Relaxed crystal structures

Na5O2Cl (I4/mcm), relaxed in r2SCAN+rVV10:
{"group": "I4/mcm", "cell": {"a": 6.617, "c": 12.043}, "sites": [["Cl", "4a", 0, 0, 0.25], ["O", "8h", 0.1622, 0.6622, 0], ["Na", "4c", 0, 0, 0], ["Na", "16l", 0.1431, 0.6431, 0.395]]}

Na5O2Cl (Cmmm), relaxed in r2SCAN+rVV10:
{"group": "Cmmm", "cell": {"a": 14.501, "b": 4.411, "c": 4.432}, "sites": [["Na", "2a", 0, 0, 0], ["Cl", "2c", 0.5, 0, 0.5], ["O", "4g", 0.1553, 0, 0], ["Na", "4h", 0.1338, 0, 0.5], ["Na", "4g", 0.3159, 0, 0]]}

Na5O2Cl (R3m), relaxed in r2SCAN+rVV10:
{"group": "R3m", "cell": {"a": 3.92, "c": 29.485}, "sites": [["O", "3a", 0, 0, 0], ["O", "3a", 0, 0, 0.7766], ["Cl", "3a", 0, 0, 0.2155], ["Na", "3a", 0, 0, 0.7012], ["Na", "3a", 0, 0, 0.0926], ["Na", "3a", 0, 0, 0.4803], ["Na", "3a", 0, 0, 0.9226], ["Na", "3a", 0, 0, 0.3185]]}

TiOCl2 (Imm2), relaxed in r2SCAN+rVV10:
{"group": "Imm2", "cell": {"a": 3.481, "b": 11.804, "c": 3.757}, "sites": [["Ti", "2a", 0, 0, 0], ["O", "2a", 0, 0, 0.4479], ["Cl", "4d", 0, 0.3582, 0.4415]]}

Hg2OCl (C2/m), relaxed in r2SCAN+rVV10:
{"group": "C2/m", "cell": {"a": 9.841, "b": 6.498, "c": 5.977, "beta": 113.13}, "sites": [["Hg", "4i", 0.0876, 0, 0.8872], ["Hg", "4f", 0.25, 0.25, 0.5], ["O", "4i", 0.1567, 0, 0.5773], ["Cl", "4i", 0.3852, 0, 0.1836]]}

ClO2 (P-1), relaxed in r2SCAN+rVV10:
{"group": "P-1", "cell": {"a": 4.298, "b": 4.319, "c": 5.119, "alpha": 100.18, "beta": 84.77, "gamma": 79.53}, "sites": [["Cl", "2i", 0.7826, 0.195, 0.2469], ["O", "2i", 0.13, 0.0623, 0.228], ["O", "2i", 0.697, 0.5399, 0.2419]]}

SbOCl (P4/nmm), relaxed in r2SCAN:
{"group": "P4/nmm", "origin": 2, "cell": {"a": 3.77, "c": 7.752}, "sites": [["O", "2a", 0.75, 0.25, 0], ["Sb", "2c", 0.25, 0.25, 0.1573], ["Cl", "2c", 0.25, 0.25, 0.6675]]}
